Relaxed crystal structures

ScIrSbTe5 (P4/nmm), relaxed in r2SCAN+rVV10:
{"group": "P4/nmm", "origin": 2, "cell": {"a": 5.698, "c": 13.603}, "sites": [["Sc", "2a", 0.75, 0.25, 0], ["Ir", "2c", 0.25, 0.25, 0.235], ["Sb", "2c", 0.25, 0.25, 0.4217], ["Te", "2b", 0.75, 0.25, 0.5], ["Te", "2c", 0.25, 0.25, 0.0317], ["Te", "2c", 0.25, 0.25, 0.7292], ["Te", "4f", 0.75, 0.25, 0.218]]}

ScIrSbTe5 (R3m), relaxed in r2SCAN+rVV10:
{"group": "R3m", "cell": {"a": 4.107, "c": 46.344}, "sites": [["Ir", "3a", 0, 0, 0], ["Te", "3a", 0, 0, 0.3605], ["Te", "3a", 0, 0, 0.7567], ["Sc", "3a", 0, 0, 0.1241], ["Te", "3a", 0, 0, 0.4967], ["Sb", "3a", 0, 0, 0.8773], ["Te", "3a", 0, 0, 0.248], ["Te", "3a", 0, 0, 0.6401]]}

ScIrSbTe5 (C2/m), relaxed in r2SCAN+rVV10:
{"group": "C2/m", "cell": {"a": 7.085, "b": 12.294, "c": 31.223, "beta": 94.21}, "sites": [["Sc", "4g", 0, 0.3337, 0], ["Te", "4i", 0.3557, 0, 0.0543], ["Te", "8j", 0.3526, 0.3335, 0.054], ["Sc", "8j", 0.7055, 0.3339, 0.1075], ["Te", "4i", 0.0575, 0, 0.1621], ["Te", "8j", 0.0553, 0.3317, 0.1623], ["Sb", "4i", 0.4102, 0, 0.2303], ["Sb", "8j", 0.4143, 0.3317, 0.2298], ["Te", "4i", 0.7639, 0, 0.2873], ["Te", "8j", 0.7639, 0.3332, 0.2862], ["Te", "4i", 0.1258, 0, 0.3764], ["Te", "8j", 0.1265, 0.3336, 0.3765], ["Ir", "4i", 0.4725, 0, 0.4156], ["Ir", "8j", 0.4724, 0.3333, 0.4156], ["Te", "4i", 0.8196, 0, 0.4577], ["Te", "8j", 0.8196, 0.3333, 0.4576]]}

ScIrSbTe5 (P1), relaxed in r2SCAN+rVV10:
{"group": "P1", "cell": {"a": 5.578, "b": 4.04, "c": 100.574, "alpha": 88.88, "beta": 90.78, "gamma": 90}, "sites": [["Ir", "1a", 0, 0, 0], ["Te", "1a", 0.283, 0.5037, 0.992], ["Sb", "1a", 0.724, 0.496, 0.0082], ["Ir", "1a", 0.509, 0.4848, 0.0314], ["Te", "1a", 0.2159, -0.0114, 0.0236], ["Sb", "1a", 0.7824, -0.0194, 0.0398], ["Ir", "1a", 0.0091, -0.0306, 0.0629], ["Te", "1a", 0.2996, 0.4733, 0.0551], ["Sb", "1a", 0.7403, 0.4653, 0.0714], ["Ir", "1a", 0.5244, 0.4541, 0.0944], ["Te", "1a", 0.2299, -0.0421, 0.0866], ["Sb", "1a", 0.798, -0.0501, 0.1029], ["Ir", "1a", 0.0283, -0.0614, 0.126], ["Te", "1a", 0.3177, 0.4424, 0.1182], ["Sb", "1a", 0.7596, 0.4345, 0.1344], ["Ir", "1a", 0.5361, 0.4232, 0.1576], ["Sb", "1a", 0.263, -0.0727, 0.1492], ["Te", "1a", 0.8292, -0.0807, 0.1655], ["Ir", "1a", 0.048, -0.0922, 0.1893], ["Sb", "1a", 0.3177, 0.4119, 0.1808], ["Te", "1a", 0.7576, 0.404, 0.1971], ["Ir", "1a", 0.5482, 0.3924, 0.2208], ["Sb", "1a", 0.2744, -0.1035, 0.2123], ["Te", "1a", 0.8424, -0.1115, 0.2287], ["Ir", "1a", 0.0636, -0.123, 0.2523], ["Sb", "1a", 0.3348, 0.3811, 0.2439], ["Te", "1a", 0.7759, 0.3732, 0.2603], ["Ir", "1a", 0.5784, 0.3619, 0.2835], ["Sb", "1a", 0.2838, -0.1343, 0.2756], ["Te", "1a", 0.8567, -0.1425, 0.2923], ["Te", "1a", 0.3431, 0.3506, 0.3066], ["Te", "1a", 0.8932, -0.1606, 0.3296], ["Sc", "1a", 0.3947, -0.1595, 0.3273], ["Te", "1a", 0.3944, 0.3302, 0.3483], ["Sc", "1a", 0.8945, 0.3292, 0.3505], ["Te", "1a", 0.9, -0.1808, 0.3711], ["Te", "1a", 0.4051, 0.3083, 0.3935], ["Sc", "1a", 0.9047, 0.3091, 0.3918], ["Te", "1a", 0.9097, -0.2011, 0.4126], ["Sc", "1a", 0.4101, -0.2019, 0.4144], ["Te", "1a", 0.4151, 0.288, 0.435], ["Te", "1a", 0.9205, -0.2228, 0.4574], ["Sc", "1a", 0.4201, -0.222, 0.4557], ["Te", "1a", 0.4252, 0.2678, 0.4766], ["Sc", "1a", 0.9257, 0.267, 0.4784], ["Te", "1a", 0.9307, -0.2431, 0.499], ["Te", "1a", 0.4363, 0.246, 0.5214], ["Sc", "1a", 0.9359, 0.2468, 0.5197], ["Te", "1a", 0.941, -0.2633, 0.5405], ["Sc", "1a", 0.4415, -0.2642, 0.5424], ["Te", "1a", 0.4467, 0.2258, 0.5629], ["Te", "1a", 0.952, -0.2845, 0.5843], ["Sc", "1a", 0.4518, -0.2844, 0.5838], ["Te", "1a", 0.4575, 0.2053, 0.6049], ["Sc", "1a", 0.9562, 0.2052, 0.6055], ["Te", "1a", 0.9988, -0.3047, 0.6259], ["Te", "1a", 0.5915, 0.6834, 0.6445], ["Te", "1a", 0.9171, 0.179, 0.6585], ["Te", "1a", 1.2639, 0.6724, 0.6684], ["Te", "1a", 0.3234, 0.1566, 0.7107], ["Te", "1a", 0.625, 0.1668, 0.6877], ["Te", "1a", 0.9712, -0.3321, 0.7002], ["Te", "1a", 0.4009, 0.647, 0.7544], ["Te", "1a", 0.6989, -0.3444, 0.732], ["Te", "1a", 1.049, 0.1733, 0.7437], ["Te", "1a", 0.1375, -0.3203, 0.7878], ["Te", "1a", 0.488, 0.1355, 0.7991], ["Te", "1a", 0.7849, 0.146, 0.7769], ["Te", "1a", -0.1222, 0.6206, 0.8217], ["Te", "1a", 0.2274, 0.1551, 0.8329], ["Te", "1a", 0.5811, 0.6113, 0.8441], ["Te", "1a", -0.0332, 0.0961, 0.8658], ["Te", "1a", 0.318, 0.6267, 0.8758], ["Te", "1a", 0.6673, 0.0829, 0.8885], ["Te", "1a", 0.0112, 0.5534, 0.9084], ["Te", "1a", 0.3248, 0.0576, 0.9208], ["Te", "1a", 0.6787, 0.5392, 0.935], ["Te", "1a", 0.0544, 0.0314, 0.9503], ["Te", "1a", 0.4149, 0.5321, 0.9607], ["Te", "1a", 0.7854, 0.0178, 0.9763]]}

ScIrSbTe5 (P1), relaxed in r2SCAN+rVV10:
{"group": "P1", "cell": {"a": 7.175, "b": 7.176, "c": 31.068, "alpha": 87.81, "beta": 87.79, "gamma": 120}, "sites": [["Te", "1a", 0, 0, 0], ["Te", "1a", 0.333, 0.6668, 0.0018], ["Te", "1a", 0.666, 0.3334, 0.0014], ["Sb", "1a", 0.644, 0.9803, 0.0574], ["Sb", "1a", 0.9818, 0.6459, 0.0573], ["Sb", "1a", 0.317, 0.3183, 0.0574], ["Te", "1a", 0.2934, 0.9523, 0.1244], ["Te", "1a", 0.9654, 0.3005, 0.1246], ["Te", "1a", 0.6171, 0.6244, 0.1244], ["Sc", "1a", 0.2729, 0.6069, 0.181], ["Sc", "1a", 0.608, 0.2751, 0.1766], ["Te", "1a", 0.9077, 0.5946, 0.2298], ["Te", "1a", 0.2532, 0.2381, 0.2298], ["Te", "1a", 0.6092, 0.9397, 0.2299], ["Ir", "1a", 0.9085, 0.9093, 0.2746], ["Ir", "1a", 0.5752, 0.2426, 0.2747], ["Te", "1a", 0.5737, 0.5567, 0.318], ["Te", "1a", 0.2324, 0.9128, 0.318], ["Te", "1a", 0.8764, 0.2154, 0.318], ["Sc", "1a", 0.8769, 0.8778, 0.3698], ["Sc", "1a", 0.2113, 0.5455, 0.3665], ["Te", "1a", 0.5214, 0.8646, 0.4189], ["Te", "1a", 0.8576, 0.5192, 0.4189], ["Te", "1a", 0.2029, 0.2007, 0.4189], ["Ir", "1a", 0.1792, 0.5135, 0.4631], ["Ir", "1a", 0.5127, 0.1803, 0.4628], ["Te", "1a", 0.2037, 0.8331, 0.5069], ["Te", "1a", 0.8305, 0.2039, 0.5069], ["Te", "1a", 0.4597, 0.4598, 0.5069], ["Te", "1a", 0.4326, 0.8075, 0.5804], ["Te", "1a", 0.8073, 0.434, 0.5804], ["Te", "1a", 0.1806, 0.1821, 0.5804], ["Ir", "1a", 0.1257, 0.4601, 0.6241], ["Ir", "1a", 0.459, 0.1268, 0.624], ["Te", "1a", 0.1141, 0.7751, 0.6686], ["Te", "1a", 0.781, 0.1187, 0.6686], ["Te", "1a", 0.4379, 0.4424, 0.6685], ["Sc", "1a", 0.4266, 0.0947, 0.7212], ["Sc", "1a", 0.7606, 0.7618, 0.72], ["Te", "1a", 0.4144, 0.746, 0.7748], ["Te", "1a", 0.7397, 0.4132, 0.7748], ["Te", "1a", 0.0724, 0.0714, 0.7746], ["Sb", "1a", 0.0526, 0.7232, 0.8418], ["Sb", "1a", 0.7173, 0.0513, 0.8418], ["Sb", "1a", 0.3898, 0.3887, 0.8418], ["Te", "1a", 0.7012, 0.7025, 0.8974], ["Te", "1a", 0.0341, 0.3692, 0.8992], ["Te", "1a", 0.3682, 0.0359, 0.8976]]}

ScIrTe3 (R-3), relaxed in r2SCAN+rVV10:
{"group": "R-3", "cell": {"a": 7.113, "c": 17.672}, "sites": [["Sc", "6c", 0, 0, 0.3379], ["Ir", "6c", 0, 0, 0.1665], ["Te", "18f", 0.3369, 0.0178, 0.2444]]}

ScIrSbTe5 (C2/m), relaxed in r2SCAN+rVV10:
{"group": "C2/m", "cell": {"a": 7.104, "b": 12.369, "c": 52.319, "beta": 88.89}, "sites": [["Ir", "4g", 0, 0.3336, 0], ["Te", "4i", 0.3622, 0, 0.0268], ["Te", "8j", 0.8139, 0.1831, 0.0268], ["Te", "4i", 0.6225, 0, 0.07], ["Te", "8j", 0.1752, 0.1847, 0.07], ["Ir", "8j", -0.0126, 0.3335, 0.0967], ["Te", "4i", 0.3404, 0, 0.1232], ["Te", "8j", 0.8047, 0.1797, 0.1234], ["Te", "4i", 0.5988, 0, 0.1668], ["Te", "8j", 0.1701, 0.1884, 0.1666], ["Ir", "8j", -0.0221, 0.3323, 0.1932], ["Te", "4i", 0.3097, 0, 0.2189], ["Te", "8j", 0.7915, 0.175, 0.2202], ["Sb", "4i", 0.6456, 0, 0.2615], ["Sb", "8j", 0.1615, 0.1719, 0.2638], ["Sb", "8j", -0.0232, 0.3319, 0.2979], ["Te", "4i", -0.0273, 0, 0.2919], ["Te", "4i", 0.3647, 0, 0.3418], ["Te", "8j", 0.3492, 0.3241, 0.339], ["Sc", "8j", 0.6771, 0.3367, 0.3719], ["Te", "4i", -0.0085, 0, 0.4023], ["Te", "8j", 0.0086, 0.3315, 0.404], ["Sc", "8j", 0.3368, 0.3336, 0.4358], ["Te", "4i", 0.67, 0, 0.4681], ["Te", "8j", 0.6686, 0.3321, 0.4679], ["Sc", "4h", 0, 0.3346, 0.5]]}

IrTe3 (P-31m), relaxed in r2SCAN+rVV10:
{"group": "P-31m", "cell": {"a": 7.049, "c": 5.099}, "sites": [["Ir", "2c", "1/3", "2/3", 0], ["Te", "6k", 0.365, 0, 0.2777]]}

ScIrSbTe5 (C2/m), relaxed in r2SCAN+rVV10:
{"group": "C2/m", "cell": {"a": 14.18, "b": 8.174, "c": 31.337, "beta": 94.43}, "sites": [["Sc", "2a", 0, 0, 0], ["Sc", "2b", 0, 0.5, 0], ["Te", "4i", 0.176, 0, 0.0541], ["Te", "4i", 0.1757, 0.5, 0.0528], ["Te", "8j", 0.4219, 0.246, 0.0536], ["Sc", "4i", 0.3501, 0.5, 0.1064], ["Sc", "8j", 0.6008, 0.2546, 0.1051], ["Te", "4i", 0.5242, 0, 0.1611], ["Te", "4i", 0.5253, 0.5, 0.1628], ["Te", "8j", 0.7782, 0.254, 0.1604], ["Sb", "4i", 0.7028, 0, 0.2156], ["Sb", "4i", 0.7043, 0.5, 0.2369], ["Sb", "8j", 0.9565, 0.2476, 0.2356], ["Te", "4i", 0.8762, 0, 0.287], ["Te", "4i", 0.8821, 0.5, 0.2904], ["Te", "8j", 0.1337, 0.2591, 0.2871], ["Te", "4i", 0.0627, 0, 0.3767], ["Te", "4i", 0.0627, 0.5, 0.3768], ["Te", "8j", 0.3128, 0.25, 0.3767], ["Ir", "4i", 0.236, 0, 0.4157], ["Ir", "4i", 0.236, 0.5, 0.4159], ["Ir", "8j", 0.486, 0.25, 0.4158], ["Te", "4i", 0.4098, 0, 0.4579], ["Te", "4i", 0.4098, 0.5, 0.4577], ["Te", "8j", 0.6598, 0.2501, 0.4576]]}

ScIrSbTe5 (P21/m), relaxed in r2SCAN+rVV10:
{"group": "P2_1/m", "cell": {"a": 7.077, "b": 4.078, "c": 31.531, "beta": 94.38}, "sites": [["Sc", "2e", 0.7554, 0.25, -0.0012], ["Te", "2e", 0.0991, 0.25, 0.0546], ["Te", "2e", 0.6024, 0.75, 0.0546], ["Sc", "2e", 0.4515, 0.25, 0.1126], ["Te", "2e", 0.8001, 0.25, 0.1619], ["Te", "2e", 0.2893, 0.75, 0.1619], ["Sb", "2e", 0.1576, 0.25, 0.2412], ["Sb", "2e", 0.6448, 0.75, 0.221], ["Te", "2e", 0.5145, 0.25, 0.2863], ["Te", "2e", -0.0105, 0.75, 0.2902], ["Te", "2e", 0.8759, 0.25, 0.3773], ["Te", "2e", 0.376, 0.75, 0.3769], ["Ir", "2e", 0.222, 0.25, 0.416], ["Ir", "2e", 0.7218, 0.75, 0.4163], ["Te", "2e", 0.5689, 0.25, 0.4579], ["Te", "2e", 0.0695, 0.75, 0.4579]]}

ScIrSbTe5 (C2/m), relaxed in r2SCAN+rVV10:
{"group": "C2/m", "cell": {"a": 14.177, "b": 8.177, "c": 31.349, "beta": 94.48}, "sites": [["Sc", "4i", 0.2547, 0, 0.0029], ["Te", "4i", 0.4276, 0, 0.0548], ["Te", "4i", 0.4241, 0.5, 0.0531], ["Te", "8j", 0.6719, 0.2477, 0.0536], ["Sc", "4i", 0.5985, 0.5, 0.1063], ["Sc", "8j", 0.8502, 0.2528, 0.1055], ["Te", "4i", 0.7729, 0, 0.1611], ["Te", "4i", 0.7746, 0.5, 0.163], ["Te", "8j", 0.0276, 0.2543, 0.1607], ["Sb", "4i", 0.9521, 0, 0.2158], ["Sb", "4i", 0.9536, 0.5, 0.2369], ["Sb", "8j", 0.206, 0.2476, 0.2357], ["Te", "4i", 0.1256, 0, 0.287], ["Te", "4i", 0.1316, 0.5, 0.2905], ["Te", "8j", 0.3832, 0.2588, 0.2872], ["Te", "4i", 0.3123, 0, 0.3768], ["Te", "4i", 0.3122, 0.5, 0.3768], ["Te", "8j", 0.5624, 0.2498, 0.3768], ["Ir", "4i", 0.4857, 0, 0.4158], ["Ir", "4i", 0.4857, 0.5, 0.4159], ["Ir", "8j", 0.7357, 0.25, 0.4158], ["Te", "4i", 0.6596, 0, 0.4579], ["Te", "4i", 0.6596, 0.5, 0.4576], ["Te", "8j", 0.9095, 0.2501, 0.4576]]}

ScIrSbTe5 (C2/m), relaxed in r2SCAN+rVV10:
{"group": "C2/m", "cell": {"a": 14.864, "b": 4.086, "c": 15.583, "beta": 105.2}, "sites": [["Ir", "4i", 0.2223, 0, 0.1022], ["Sc", "4i", 0.159, 0.5, 0.2497], ["Sb", "4i", 0.1027, 0, 0.466], ["Te", "4i", 0.3457, 0, 0.0052], ["Te", "4i", 0.3222, 0.5, 0.1955], ["Te", "4i", 0.2524, 0, 0.3867], ["Te", "4i", 0.0549, 0, 0.143], ["Te", "4i", 1.0056, 0.5, 0.3467]]}

ScIrSbTe5 (P21/m), relaxed in r2SCAN+rVV10:
{"group": "P2_1/m", "cell": {"a": 12.813, "b": 4.071, "c": 18.547, "beta": 108.61}, "sites": [["Sc", "2e", 0.1435, 0.25, 0.0231], ["Sc", "2e", 0.7803, 0.25, 0.1499], ["Ir", "2e", 0.0993, 0.25, 0.5864], ["Ir", "2e", 0.1973, 0.25, 0.373], ["Sb", "2e", 0.3587, 0.25, 0.3076], ["Sb", "2e", 0.5407, 0.25, 0.898], ["Te", "2e", 0.0408, 0.25, 0.4378], ["Te", "2e", 0.123, 0.25, 0.7346], ["Te", "2e", 0.3239, 0.25, 0.9595], ["Te", "2e", 0.4909, 0.25, 0.6167], ["Te", "2e", 0.5796, 0.25, 0.2056], ["Te", "2e", 0.7004, 0.25, 0.5393], ["Te", "2e", 0.7421, 0.25, 0.8636], ["Te", "2e", 0.763, 0.25, 0.4017], ["Te", "2e", 0.8865, 0.25, 0.7201], ["Te", "2e", 0.9667, 0.25, 0.0899]]}

ScIrSbTe5 (P21/m), relaxed in r2SCAN:
{"group": "P2_1/m", "cell": {"a": 12.934, "b": 4.089, "c": 18.839, "beta": 108.76}, "sites": [["Sc", "2e", 0.1434, 0.25, 0.0221], ["Sc", "2e", 0.7838, 0.25, 0.1512], ["Ir", "2e", 0.0988, 0.25, 0.5858], ["Ir", "2e", 0.1953, 0.25, 0.3756], ["Sb", "2e", 0.3533, 0.25, 0.3086], ["Sb", "2e", 0.5409, 0.25, 0.8998], ["Te", "2e", 0.0401, 0.25, 0.439], ["Te", "2e", 0.1216, 0.25, 0.7326], ["Te", "2e", 0.3188, 0.25, 0.9562], ["Te", "2e", 0.497, 0.25, 0.619], ["Te", "2e", 0.5781, 0.25, 0.2023], ["Te", "2e", 0.7026, 0.25, 0.538], ["Te", "2e", 0.7409, 0.25, 0.8672], ["Te", "2e", 0.7641, 0.25, 0.402], ["Te", "2e", 0.8866, 0.25, 0.7163], ["Te", "2e", 0.9675, 0.25, 0.089]]}
